Crystal record: Na2LiMnH6 (P-3m1)

Na2LiMnH6 was derived from Na2LiCoH6 (P-3m1; itself a constructed crystal) by replacing Co by Mn.

Method
Structure relaxed by PBEsol in the program VASP. Also run on that structure: MN15-L (VASP). Relaxed separately: the machine-learned potential MACE-MPA-0.

Computing times, on virtual CPUs of a shared Intel Xeon server
Method | k-points | One run
PBEsol (VASP) | 7×7×7 | not given
MN15-L (VASP) | 7×7×7 | not given
HSE06 (VASP) | 6×6×6 | not given
RPA@PBEsol (VASP) | n/a | not given
MACE-MPA-0 | n/a | under 1 s on 1 CPU
PBEsol+DMFT (w2dynamics) | 8×10×10 | 18 min on 6 CPUs
One run is the wall time to compute the 10-atom cell from scratch, at fixed geometry with those k-points, plus any analysis of its bands, orbitals and charges, which differs between methods. HSE06 (VASP) takes its exact exchange from every second k-point along each axis. The RPA's time for a cell covers about twenty starts of its program, on the primitive cell and several k-meshes, which count as one run. DMFT's k-points and times are for primitive cells, which can have fewer atoms, and one run covers its bands and all the iterations of its loop.

The formation energy's elemental references include antiferromagnetic fcc Mn. MN15-L is a nonseparable meta-GGA of the Minnesota family, fitted mostly to molecules. Bulk Na2LiMnH6 was computed with parallel spins. At its relaxed geometry under PBEsol, the lower of two antiparallel starts ends within 15 meV per magnetic atom, so the true order is left open.

Properties
Property | Method and value
Formation energy (eV/atom) | PBEsol gives −0.178, MACE-MPA-0 gives −0.223
Spin moment per atom (μB) | PBEsol gives 0.20, MN15-L gives 0.40
Volume per atom (Å³) | PBEsol gives 11.10, MACE-MPA-0 gives 11.57
Bulk modulus (GPa) | PBEsol gives 18
Shear modulus (GPa) | PBEsol gives 12
Debye temperature from elasticity (K) | PBEsol gives 397

It has no band gap in PBEsol. LDA in the program GPAW has no result, as it failed a test of convergence. Dynamical mean-field theory (PBEsol+DMFT in w2dynamics; U = 6 eV and J = 0.76 eV on Mn d) describes the paramagnet at 600 K. Such results depend on U and J, and a gap is typically 0.6 eV off. The paramagnet is an insulator, whose states are 95% Mn d just below the gap and 88% just above. It has a gap of about 0.9 eV and unscreened d moments of up to 2.2 μB.

Stability
At 0 K, MACE-MPA-0 finds almost no stiffness against one strain. The RPA's numerical error is about 5 meV per atom in a crystal with a clear gap and 15 in one without (40 in a magnetic metal), or at times three times that, so it doesn't resolve smaller differences. Its formation energies count from magnetic elements whose own energies can be 0.1 to 0.2 eV per atom off. In RPA@PBEsol (VASP), at the PBEsol geometry and so with some strain energy, this crystal's formation energy from the elements is −0.174 eV/atom.

Structure
The crystal is trigonal (P-3m1). Its primitive cell in fractional coordinates:
a, b, c = 5.111, 5.111, 4.909 Å; α, β, γ = 90°, 90°, 120°
H 0.2941 0.1471 0.7048
H 0.7059 0.8529 0.2952
H 0.8529 0.1471 0.7048
H 0.1471 0.8529 0.2952
H 0.8529 0.7059 0.7048
H 0.1471 0.2941 0.2952
Li 0 0 0
Na 0.6667 0.3333 0.3394
Na 0.3333 0.6667 0.6606
Mn 0 0 0.5